Relaxed surfaces of Ba2Nd2Fe4O11 (Cmmm)

Miller indices refer to the conventional cell with roughly a = 8.1 Å, b = 15.8 Å, c = 4.0 Å. A slab's termination, or an adsorbate's site, needn't be the most stable one. Unless it was free, the lattice is the bulk crystal's, which may come from another functional.

A (010) slab (8 Ba, 16 Fe, 8 Nd and 44 O atoms), relaxed in r2SCAN+U with the first 32 atoms held:
76
Lattice="7.8106 0 0 0 7.9894 0 0 0 29.4838" pbc="T T F"
O 0 3.995 11.693
O 3.905 3.995 11.693
Fe 1.953 0 11.799
Fe 5.858 0 11.799
Fe 1.953 3.995 11.781
Fe 5.858 3.995 11.781
O 1.953 0 13.706
O 5.858 0 13.706
Ba 0 1.997 13.747
Ba 3.905 1.997 13.747
Ba 0 5.992 13.747
Ba 3.905 5.992 13.747
O 1.953 3.995 13.788
O 5.858 3.995 13.788
Fe 1.953 0 15.713
Fe 5.858 0 15.713
Fe 1.953 3.995 15.695
Fe 5.858 3.995 15.695
O 0 0 15.801
O 3.905 0 15.801
O 1.953 2.069 16
O 5.858 2.069 16
O 1.953 5.921 16
O 5.858 5.921 16
O 0 3.995 16.207
O 3.905 3.995 16.207
O 1.953 0 17.645
O 5.858 0 17.645
Nd 0 1.838 17.645
Nd 3.905 1.838 17.645
Nd 0 6.152 17.645
Nd 3.905 6.152 17.645
O 0 3.995 7.933
O 3.905 3.995 7.933
Fe 1.953 3.995 7.959
Fe 5.858 3.995 7.959
Fe 1.953 0 8.101
Fe 5.858 0 8.101
O 1.953 1.871 8.253
O 5.858 1.871 8.255
O 1.953 6.118 8.253
O 5.858 6.118 8.255
O 0 0 8.606
O 3.905 0 8.606
Nd 0 2.156 9.82
Nd 3.905 2.156 9.82
O 1.953 3.995 9.827
O 5.858 3.995 9.827
Nd 0 5.834 9.82
Nd 3.905 5.834 9.82
O 0 0 11.357
O 3.905 0 11.357
O 1.953 1.937 11.479
O 5.858 1.937 11.479
O 1.953 6.052 11.479
O 5.858 6.052 11.479
O 0 3.995 19.124
O 3.905 3.995 19.124
O 1.953 2.066 19.311
O 5.858 2.066 19.311
O 1.953 5.923 19.311
O 5.858 5.923 19.311
O 0 0 19.472
O 3.905 0 19.472
Fe 1.953 0 19.612
Fe 5.858 0 19.612
Fe 1.953 3.995 19.654
Fe 5.858 3.995 19.654
Ba 0 1.96 21.429
Ba 3.905 1.96 21.429
Ba 0 6.03 21.429
Ba 3.905 6.03 21.429
O 1.953 3.995 21.545
O 5.858 3.995 21.545
O 1.953 0 21.582
O 5.858 0 21.583

A (110) slab (8 Ba, 16 Fe, 8 Nd and 44 O atoms), relaxed in r2SCAN+U with the first 34 atoms held:
76
Lattice="7.8106 0 0 -3.9053 8.7592 0 0 0 30.0204" pbc="T T F"
Fe 1.953 3.746 12.336
Fe 5.858 3.746 12.336
O 0 3.825 12.296
O 3.905 3.825 12.296
O -1.953 7.873 12.546
O 1.953 7.873 12.546
Nd 0 6.304 13.091
Nd 3.905 6.304 13.091
O 1.953 1.96 13.252
O 5.858 1.96 13.252
O -1.953 4.945 14.046
O 1.953 4.945 14.046
Fe 1.953 0.263 14.121
Fe 5.858 0.263 14.121
O 0 8.567 14.354
O 3.905 8.567 14.354
Ba 0 2.908 15.01
Ba 3.905 2.908 15.01
O 0 6.008 15.666
O 3.905 6.008 15.666
Fe -1.953 5.552 15.899
Fe 1.953 5.552 15.899
O 1.953 0.87 15.974
O 5.858 0.87 15.974
O 1.953 3.855 16.769
O 5.858 3.855 16.769
Nd 0 8.271 16.93
Nd 3.905 8.271 16.93
O -1.953 6.702 17.474
O 1.953 6.702 17.474
O 0 1.99 17.725
O 3.905 1.99 17.725
Fe 1.953 2.069 17.684
Fe 5.858 2.069 17.684
Ba 0 7.704 7.983
O 3.905 2.265 8.41
O 0 2.377 8.607
O -1.755 5.899 8.848
O 1.754 5.899 8.848
Fe 1.962 1.943 8.873
Fe 5.849 1.943 8.873
O 2.051 0.198 9.522
O 5.76 0.198 9.522
Nd 0 4.597 9.909
Nd 3.905 4.68 9.883
O 2.033 3.005 10.406
O 5.778 3.005 10.406
Fe -1.97 7.122 10.4
Fe 1.97 7.122 10.4
O 3.905 7.037 10.607
O 0 7.117 10.634
Ba 0 0.954 11.419
O -1.966 5.447 11.436
O 1.966 5.447 11.436
Ba 3.905 0.996 11.491
Ba 0 4.82 18.529
O 1.939 0.368 18.585
O 5.872 0.368 18.585
Ba 3.905 4.861 18.601
O 0 7.458 19.387
O 3.905 7.537 19.414
O 1.872 2.81 19.614
O 5.938 2.81 19.614
Fe -1.97 7.452 19.621
Fe 1.97 7.452 19.621
Nd 0 1.135 20.138
Nd 3.905 1.218 20.111
O -1.854 5.617 20.499
O 1.854 5.617 20.499
Fe 1.943 3.872 21.148
Fe 5.867 3.872 21.148
O -1.754 8.675 21.173
O 1.755 8.675 21.173
O 3.905 3.438 21.414
O 0 3.551 21.611
Ba 0 6.87 22.037

A (201) slab (8 Ba, 16 Fe, 8 Nd and 44 O atoms), relaxed in r2SCAN+U with the first 30 atoms held:
76
Lattice="9.5904 0 0 -3.082 9.0817 0 0 0 26.9702" pbc="T T F"
Nd 4.079 5.692 11.977
O 5.52 1.082 12.089
Fe 3.97 2.193 12.089
Ba 7.181 3.329 12.089
Fe 0.801 4.464 12.089
O -0.749 5.575 12.089
Fe 7.21 6.744 12.089
Ba 0.844 7.869 12.089
O 5.64 7.869 12.089
Fe 4.069 8.995 12.089
Nd 0.692 0.965 12.2
O 2.92 1.251 13.435
O 0.246 3.167 13.435
O 8.018 0.971 13.485
O 4.349 3.601 13.485
O 2.012 5.276 13.485
O 6.115 5.709 13.535
O 3.441 7.625 13.535
O -1.657 7.905 13.485
Nd 5.669 7.911 14.77
O 0.722 1.007 14.881
Ba 5.517 1.007 14.881
Fe 8.741 2.132 14.881
O 7.11 3.301 14.881
Fe 5.56 4.412 14.881
Ba -0.819 5.548 14.881
Fe 2.391 6.683 14.881
O 0.841 7.794 14.881
Fe -0.79 8.963 14.881
Nd 2.282 3.184 14.993
Ba 5.226 1.087 7.713
O 2.45 0.896 7.996
O 4.248 3.3 8.037
O 7.733 0.461 8.088
O 0.017 3.153 8.33
O 4.15 6.039 8.847
O 0.992 7.707 8.937
Fe 8.28 2.015 8.983
Nd 2.198 2.888 9.122
O 6.862 3.268 9.236
Fe 5.182 4.29 9.292
Ba -0.872 5.31 9.262
Fe 2.496 6.697 9.414
Fe -0.47 8.848 9.374
Nd 5.467 7.931 9.54
O -1.81 7.895 10.33
O 1.771 5.454 10.601
O 6.195 5.615 10.615
O 8.325 0.998 10.697
O 2.879 1.079 10.749
O 3.36 7.777 10.717
O 4.126 3.617 10.785
O 0.745 2.973 10.973
O 5.616 5.903 15.997
O 2.235 5.26 16.185
O 3.482 7.797 16.221
O 3.001 1.1 16.253
O -1.964 7.879 16.273
O 0.166 3.261 16.355
O 4.59 3.422 16.369
O 8.171 0.981 16.64
Nd 0.894 0.945 17.43
Fe 6.831 0.028 17.596
Fe 3.865 2.179 17.557
Ba 7.233 3.566 17.708
Fe 1.179 4.587 17.678
O -0.501 5.608 17.734
Nd 4.163 5.988 17.848
O 5.369 1.17 18.033
Fe -1.919 6.861 17.987
O 2.211 2.837 18.123
O 6.344 5.723 18.64
O 2.113 5.576 18.933
O -1.372 8.416 18.882
O 3.911 7.98 18.975
Ba 1.136 7.789 19.257

A (111) slab (12 Ba, 24 Fe, 12 Nd and 66 O atoms), relaxed in r2SCAN+U with the first 42 atoms held:
114
Lattice="9.5904 0 0 -0.2459 14.8181 0 0 0 26.0689" pbc="T T F"
O 0.722 1.699 11.323
Ba 5.517 1.699 11.323
Ba 0.599 9.108 11.323
O 5.394 9.108 11.323
O 6.684 4.628 11.639
O 1.766 12.037 11.639
Fe 8.741 0.656 11.747
Fe 3.823 8.065 11.747
O 1.197 4.245 11.848
O 5.869 11.654 11.848
O 2.192 6.982 12.188
Nd 6.954 7.133 12.247
O 6.864 14.392 12.188
Nd 2.036 14.542 12.247
O 3.015 2.192 12.63
O 8.113 2.47 12.57
Fe 0.642 5.954 12.606
O 7.687 9.601 12.63
O 3.195 9.879 12.57
Fe 5.314 13.363 12.606
Ba 3.853 4.902 13.034
Ba 8.525 12.311 13.034
O 0.018 0.203 13.439
O 4.691 7.612 13.439
Fe 7.064 3.85 13.462
O 9.183 7.334 13.499
Fe 2.145 11.259 13.462
O 4.265 14.743 13.499
Nd 0.751 2.671 13.822
Nd 5.423 10.08 13.822
O 5.514 2.821 13.881
O 0.595 10.23 13.881
O 6.509 5.559 14.221
O 1.591 12.968 14.221
Fe 3.882 1.738 14.322
Fe 8.555 9.147 14.322
O 1.021 5.176 14.43
O 5.694 12.585 14.43
O 2.312 0.696 14.746
Ba 7.107 0.696 14.746
Ba 2.189 8.105 14.746
O 6.984 8.105 14.746
O 8.447 0.9 7.406
Ba 3.937 2.903 7.982
O 4.438 5.422 8.297
Fe 7.128 1.605 8.41
O 0.114 13.114 8.513
O 0.558 7.704 8.562
Fe 1.709 9.186 8.589
O 4.236 12.674 8.588
Ba 6.954 12.796 8.608
O 5.568 0.588 8.665
O 7.037 6.172 8.941
Nd 0.551 0.665 8.962
O 6.551 3.312 9.047
Nd 5.519 8.084 9.107
O 5.965 10.427 9.15
O 1.215 3.227 9.162
O 1.598 10.934 9.276
Fe 3.92 14.302 9.292
Fe 8.596 7.038 9.353
Ba 2.311 5.866 9.539
O 2.855 0.829 9.634
Fe 5.637 4.971 9.711
O 3.235 8.665 9.667
O 8.095 1.302 10.034
Fe 0.572 12.308 10.017
O 7.696 8.452 10.186
Nd 3.895 11.17 10.318
O 3.906 3.691 10.402
Nd 8.689 3.668 10.545
O 8.551 11.351 10.482
Fe 2.227 2.822 10.827
O 4.877 6.581 10.824
Fe 6.986 10.26 10.838
O 0.124 13.947 10.871
O 9.135 6.139 10.958
O 4.066 13.693 11.119
O 8.312 3.52 14.95
O 3.243 11.074 15.111
O 2.663 3.266 15.198
Fe 5.392 6.953 15.231
O 7.501 10.631 15.244
Fe 0.56 14.391 15.242
Nd 3.689 13.545 15.524
O 3.827 5.862 15.587
O 8.471 13.521 15.667
Nd 8.483 6.043 15.751
O 4.682 8.761 15.883
O 4.528 1.093 16.035
Fe 2.215 4.905 16.052
O 0.178 1.566 16.435
O 9.143 8.547 16.402
Fe 6.741 12.242 16.358
Ba 0.476 11.347 16.53
Fe 3.782 10.175 16.716
Fe 8.458 2.911 16.777
O 1.19 6.279 16.793
O 6.413 6.786 16.919
O 1.573 13.986 16.907
Nd 6.859 9.129 16.962
O 5.827 13.901 17.022
Nd 2.483 1.729 17.107
O 5.34 11.041 17.128
O 7.056 1.806 17.404
Ba 5.424 4.417 17.46
O 8.142 4.539 17.481
Fe 1.078 8.027 17.48
O 2.229 9.509 17.507
O 2.673 4.099 17.556
Fe 5.496 0.789 17.658
O 7.94 11.791 17.772
Ba 8.441 14.31 18.087
O 4.177 1.494 18.663
